Relaxed point defects in MgGa2SiAs4 (I-42m)

Each is one defect in a periodic cell, named by the atoms that it adds and removes. Nearby atoms may have rearranged, and its site needn't be the most stable one. Unless it was free, the lattice is the bulk crystal's, which may come from another functional.

Zn in place of one Ga atom (As24Ga11Mg6Si6Zn, charge +1), relaxed in r2SCAN:
48
Lattice="2.8843 -8.6529 -5.5569 2.8843 8.6529 -5.5569 8.6529 -2.8843 5.5569" pbc="T T T"
Ga 5.771 -2.874 -8.359
As 7.139 -4.408 -6.974
As 10.161 -1.361 -6.978
As 4.407 -1.375 -6.935
As 7.131 1.349 -6.916
As 4.413 4.409 -6.935
Si 5.778 -5.738 -5.604
Mg 8.651 -2.889 -5.565
Si 5.781 -0.008 -5.576
Mg 2.911 -2.919 -5.515
Mg 14.39 -2.84 -5.531
Mg 2.903 2.887 -5.543
Mg 8.653 2.876 -5.545
As 7.096 -7.103 -4.166
As 10.187 -4.431 -4.17
As 7.124 -1.366 -4.153
As 4.431 1.33 -4.158
As 10.218 1.32 -4.152
As 7.111 4.431 -4.178
As 4.402 7.135 -4.181
As 4.458 -4.475 -4.116
As 12.844 -1.311 -4.111
Ga 5.739 -8.641 -2.798
Zn 2.882 -5.769 -2.785
Ga 8.655 -5.773 -2.798
Ga 5.762 -2.887 -2.793
Ga 11.527 -2.89 -2.799
Ga 2.885 -0.004 -2.78
Ga 8.657 -0.012 -2.792
Ga 5.782 2.884 -2.801
As 10.015 -7.3 -1.376
As 7.306 -4.254 -1.378
As 4.239 -1.529 -1.373
As 10.017 -1.531 -1.367
As 1.524 1.535 -1.386
As 7.3 1.526 -1.396
As 10.007 4.258 -1.38
Si 8.649 -8.683 -0.051
Si 2.863 -2.878 -0.021
Si 8.659 -2.887 -0.013
Mg 5.771 0.001 0.006
Si 8.656 2.886 -0.027
As 10.006 -4.239 1.397
As 7.312 -1.536 1.391
As 9.992 1.545 1.387
Ga 8.667 -5.766 2.781
Ga 5.769 -2.886 2.75
Ga 8.659 0.003 2.768

Zn in place of one Ga atom (As24Ga11Mg6Si6Zn, atomic moments summing to 0.6 μB), relaxed in r2SCAN:
48
Lattice="2.8843 -8.6529 -5.5569 2.8843 8.6529 -5.5569 8.6529 -2.8843 5.5569" pbc="T T T"
Ga 5.772 -2.882 -8.35
Ga 8.63 0.004 -8.336
Zn 5.771 2.878 -8.337
As 7.139 -4.418 -6.966
As 10.173 -1.363 -6.969
As 4.414 -1.373 -6.938
As 7.125 1.338 -6.927
As 4.427 4.41 -6.946
Si 5.783 -5.748 -5.576
Mg 8.66 -2.896 -5.561
Si 5.79 -0.016 -5.566
Si 11.537 -0.036 -5.577
Mg 2.91 2.889 -5.557
Mg 8.648 2.868 -5.556
Si 5.746 5.771 -5.569
Mg 2.916 -2.919 -5.518
Mg 14.396 -2.854 -5.535
As 7.112 -7.121 -4.168
As 10.187 -4.438 -4.165
As 7.133 -1.37 -4.156
As 4.434 1.33 -4.17
As 10.209 1.331 -4.162
As 7.115 4.423 -4.184
As 4.408 7.13 -4.178
As 4.452 -4.465 -4.131
As 12.865 -1.331 -4.129
Ga 8.658 -5.787 -2.78
Ga 5.767 -2.895 -2.79
Ga 11.54 -2.89 -2.795
Ga 2.894 -0.008 -2.775
Ga 8.666 -0.014 -2.786
Ga 5.782 2.88 -2.794
Ga 11.549 2.877 -2.761
As 10.016 -7.313 -1.368
As 7.31 -4.253 -1.38
As 4.244 -1.538 -1.375
As 10.02 -1.541 -1.372
As 1.538 1.529 -1.383
As 7.306 1.521 -1.396
As 10.004 4.245 -1.381
Si 8.665 -2.894 -0.001
Mg 5.778 -0.007 0.006
Si 8.656 2.879 -0.01
As 10.011 -4.248 1.397
As 7.315 -1.543 1.391
As 10 1.529 1.384
Ga 5.766 -2.892 2.762
Ga 8.662 -0.004 2.782

Zn in place of one Ga atom (As64Ga31Mg16Si16Zn, charge -1), relaxed in r2SCAN:
128
Lattice="0 -11.5372 -11.1138 -11.5372 0 -11.1138 11.5372 0 -11.1138" pbc="T T T"
Ga 2.869 -11.519 -30.534
As 1.328 -10.191 -29.184
Mg 2.857 -8.675 -27.81
As -1.343 -10.194 -26.409
As 4.41 -10.183 -26.406
As 1.343 -7.113 -26.411
Ga -2.875 -11.534 -25.015
Ga 8.647 -11.536 -24.999
Ga 0 -8.652 -25.024
Ga 5.76 -8.657 -25.014
Ga 2.872 -5.771 -25.015
As -4.234 -10.009 -23.619
As 1.53 -10.003 -23.62
As 7.283 -10.002 -23.625
As -1.532 -7.302 -23.621
As 4.233 -7.296 -23.62
As 1.533 -4.23 -23.616
Mg -5.772 -11.534 -22.222
Mg 11.515 -11.509 -22.197
Si -2.886 -8.652 -22.233
Si 2.886 -8.654 -22.233
Si 8.647 -8.684 -22.219
Mg 0.001 -5.769 -22.232
Mg 5.773 -5.773 -22.222
Si 2.878 -2.879 -22.222
As -7.307 -10.005 -20.84
As -1.536 -10.003 -20.841
As 4.235 -10 -20.838
As 9.992 -9.983 -20.824
As -4.235 -7.306 -20.836
As 1.537 -7.304 -20.84
As 7.308 -7.301 -20.839
As -1.533 -4.236 -20.841
As 4.235 -4.232 -20.841
As 1.535 -1.525 -20.835
Ga 8.667 -11.525 -19.48
Ga -0.001 -8.653 -19.451
Ga -2.886 -5.767 -19.451
Ga -0.005 -2.872 -19.451
Ga -5.783 -8.655 -19.45
Ga 5.78 -8.65 -19.45
Ga 2.887 -5.766 -19.448
Ga 8.666 -5.783 -19.42
Ga 5.766 -2.883 -19.444
As -4.419 -10.183 -18.056
As 1.351 -10.186 -18.057
As 7.13 -10.188 -18.06
As -7.13 -7.117 -18.058
As -1.352 -7.119 -18.056
As 4.418 -7.122 -18.057
As 10.205 -7.112 -18.07
As -4.419 -4.416 -18.056
As 1.348 -4.416 -18.061
As 7.114 -4.414 -18.064
As 4.42 -1.352 -18.062
As -1.357 -1.349 -18.056
Si 5.773 -11.532 -16.676
Mg -2.885 -8.654 -16.664
Mg 2.887 -8.654 -16.664
Mg 8.682 -8.634 -16.698
Si -5.772 -5.774 -16.675
Si 0.002 -5.768 -16.666
Si 5.772 -5.767 -16.672
Si 11.51 -5.764 -16.682
Mg -2.88 -2.884 -16.67
Mg 2.888 -2.883 -16.671
Mg 8.65 -2.888 -16.671
Si 0.027 -0.005 -16.681
Si 5.765 -0.002 -16.671
As -1.348 -10.186 -15.275
As 4.425 -10.189 -15.279
As -4.423 -7.117 -15.28
As 1.35 -7.12 -15.276
As 7.128 -7.124 -15.294
As -7.117 -4.421 -15.28
As -1.352 -4.423 -15.274
As 4.419 -4.42 -15.281
As 10.192 -4.405 -15.272
As 1.347 -1.365 -15.273
As -4.42 -1.349 -15.282
As 7.119 -1.349 -15.282
Ga 2.879 -11.524 -13.883
Ga 0 -8.652 -13.877
Ga 5.778 -8.647 -13.901
Ga -2.881 -5.781 -13.882
Ga 2.888 -5.77 -13.885
Ga 8.654 -5.766 -13.902
Ga -5.769 -2.884 -13.891
Ga 0.005 -2.892 -13.886
Ga 5.769 -2.884 -13.894
Ga 2.882 -0.002 -13.9
As 1.537 -9.995 -12.483
As -1.537 -7.309 -12.483
As 4.252 -7.304 -12.512
As -4.234 -4.235 -12.5
As 1.529 -4.243 -12.491
As 7.303 -4.238 -12.503
As -7.305 -1.532 -12.501
As -1.535 -1.538 -12.503
As 4.234 -1.531 -12.504
As 10.008 -1.525 -12.493
Si 2.889 -8.621 -11.103
Mg 0.024 -5.797 -11.082
Mg 5.768 -5.767 -11.111
Si -2.879 -2.889 -11.108
Si 2.886 -2.885 -11.115
Si 8.652 -2.884 -11.116
Mg 0.001 -0.003 -11.117
Mg 5.772 -0.005 -11.111
As 1.546 -7.321 -9.707
As -1.535 -4.243 -9.722
As 4.237 -4.227 -9.723
As -4.236 -1.536 -9.726
As 1.535 -1.535 -9.725
As 7.302 -1.543 -9.721
Ga 2.871 -5.779 -8.365
Zn -0.004 -8.65 -8.335
Ga 0.003 -2.895 -8.335
Ga 5.768 -2.885 -8.339
Ga -2.888 -0.001 -8.334
Ga 2.887 -0.002 -8.337
As 1.355 -4.419 -6.942
As -1.349 -1.352 -6.945
As 4.418 -1.353 -6.941
Mg 2.882 -2.887 -5.556
Si -0.001 0 -5.553
As 1.354 -1.346 -4.162
Ga -0.005 -2.875 -2.773

One interstitial H atom (As24Ga12HMg6Si6, charge +1), loosely relaxed in r2SCAN:
49
Lattice="2.8843 -8.6529 -5.5569 2.8843 8.6529 -5.5569 8.6529 -2.8843 5.5569" pbc="T T T"
Ga 5.753 -2.9 -8.334
As 6.89 1.231 -7.052
As 4.366 -1.377 -6.97
As 7.099 -4.428 -6.943
As 10.166 -1.373 -6.931
As 4.384 4.439 -6.926
H 7.311 2.3 -6.073
Si 5.74 -5.774 -5.563
Mg 8.613 -2.898 -5.551
Si 5.648 -0.075 -5.492
As 7.114 -7.098 -4.177
As 4.399 -4.422 -4.173
As 10.173 -4.419 -4.193
As 7.087 -1.362 -4.161
As 12.852 -1.373 -4.199
As 4.368 1.35 -4.151
As 7.085 4.419 -4.157
As 10.192 1.287 -4.143
As 4.409 7.129 -4.145
Ga 2.762 -5.698 -2.859
Ga 5.849 -8.657 -2.79
Ga 8.666 -5.768 -2.797
Ga 5.718 -2.877 -2.77
Ga 11.494 -2.884 -2.784
Ga 2.841 -0.004 -2.758
Ga 8.611 -0.013 -2.754
Ga 5.746 2.867 -2.763
Ga 11.521 2.887 -2.776
Ga 8.648 5.771 -2.778
As 9.986 -7.31 -1.399
As 7.33 -4.193 -1.449
As 4.218 -1.52 -1.378
As 9.998 -1.522 -1.384
As 1.498 1.533 -1.385
As 7.281 1.533 -1.384
As 9.99 4.229 -1.393
Si 8.644 -8.663 -0.021
Mg 11.505 -5.784 -0.003
Si 2.877 -2.867 0.004
Si 8.655 -2.872 -0.002
Mg 5.759 -0.001 0.006
Mg 11.513 0.008 0.006
Si 8.643 2.883 -0.004
Mg 11.53 5.749 -0.006
Mg 6.043 -5.562 0.207
As 9.987 -4.241 1.381
As 7.289 -1.538 1.377
As 9.983 1.535 1.386
Ga 8.634 -0.003 2.774

One interstitial H atom (As24Ga12HMg6Si6, charge -1), loosely relaxed in r2SCAN:
49
Lattice="2.8843 -8.6529 -5.5569 2.8843 8.6529 -5.5569 8.6529 -2.8843 5.5569" pbc="T T T"
Ga 5.792 -2.886 -8.354
As 7.124 -4.445 -6.969
As 4.412 -1.361 -6.974
As 10.223 -1.336 -6.969
As 4.449 4.471 -6.976
As 7.125 1.362 -6.938
Mg 8.669 -2.889 -5.628
Si 5.76 -0.01 -5.585
Si 5.77 -5.759 -5.539
Mg 8.636 2.885 -5.505
As 4.436 -4.386 -4.161
As 7.119 -1.382 -4.231
As 12.915 -1.344 -4.189
As 4.383 1.339 -4.237
As 10.231 1.358 -4.181
As 7.117 4.462 -4.162
As 4.428 7.143 -4.177
As 7.121 -7.07 -4.141
As 10.132 -4.365 -4.134
Ga 8.671 -0.026 -2.874
Ga 5.736 2.888 -2.872
Ga 5.786 -8.633 -2.781
Ga 2.898 -5.749 -2.792
Ga 11.545 -2.861 -2.791
Ga 8.63 -5.699 -2.728
Ga 5.773 -2.842 -2.74
Ga 2.904 0.013 -2.75
Ga 11.477 2.963 -2.714
Ga 8.731 5.706 -2.706
As 7.245 1.472 -1.599
As 10.026 -7.282 -1.4
As 9.997 -1.519 -1.41
As 7.269 -4.202 -1.325
As 4.293 -1.457 -1.328
As 1.537 1.496 -1.325
As 9.867 4.087 -1.257
Mg 11.559 0.026 -0.078
Mg 11.466 5.684 -0.054
Si 8.684 -8.631 -0.014
Mg 11.527 -5.754 0.017
Si 8.666 -2.857 0.026
Si 2.912 -2.845 -0.005
Mg 5.885 0.115 0.077
Si 8.268 2.494 0.288
H 7.329 1.559 1.092
As 10.007 -4.216 1.413
As 7.326 -1.54 1.427
As 10.068 1.471 1.416
Ga 8.713 -0.018 2.814

One interstitial H atom (As24Ga12HMg6Si6, atomic moments summing to 0.5 μB), loosely relaxed in r2SCAN:
49
Lattice="2.8843 -8.6529 -5.5569 2.8843 8.6529 -5.5569 8.6529 -2.8843 5.5569" pbc="T T T"
Ga 5.801 -2.862 -8.304
As 10.207 -1.371 -6.993
As 7.131 1.36 -6.966
As 4.432 4.47 -7.007
As 7.109 -4.432 -6.92
As 4.432 -1.348 -6.923
Mg 8.679 -2.888 -5.588
Si 5.793 0.019 -5.559
Mg 2.92 2.936 -5.601
Si 5.758 -5.779 -5.521
Mg 8.623 2.877 -5.521
As 7.142 -7.096 -4.164
As 4.43 -4.399 -4.16
As 7.133 -1.361 -4.188
As 12.899 -1.373 -4.204
As 10.228 1.332 -4.228
As 4.415 1.366 -4.198
As 7.086 4.47 -4.221
As 4.405 7.126 -4.19
As 10.126 -4.361 -4.059
Ga 8.732 -0.046 -2.851
Ga 5.785 -8.652 -2.802
Ga 2.887 -5.766 -2.807
Ga 2.9 0.022 -2.766
Ga 5.718 2.96 -2.847
Ga 8.586 -5.711 -2.69
Ga 5.767 -2.852 -2.747
Ga 11.576 -2.863 -2.749
As 7.516 1.741 -1.64
As 9.828 4.075 -1.457
As 10.007 -7.304 -1.394
As 10.03 -1.519 -1.378
As 4.293 -1.444 -1.365
As 7.254 -4.194 -1.309
As 1.529 1.454 -1.302
Mg 5.924 0.178 -0.054
Si 8.67 -8.672 -0.04
Mg 11.531 -5.778 0.004
Si 8.669 -2.853 0.02
Si 2.889 -2.828 -0.046
Mg 11.425 5.637 -0.048
Si 8.167 2.394 0.534
H 7.214 1.44 1.24
As 10.027 -4.21 1.376
As 7.33 -1.484 1.365
As 10.075 1.468 1.488
Ga 8.624 -5.725 2.737
Ga 5.801 -2.891 2.72
Ga 8.714 -0.057 2.857
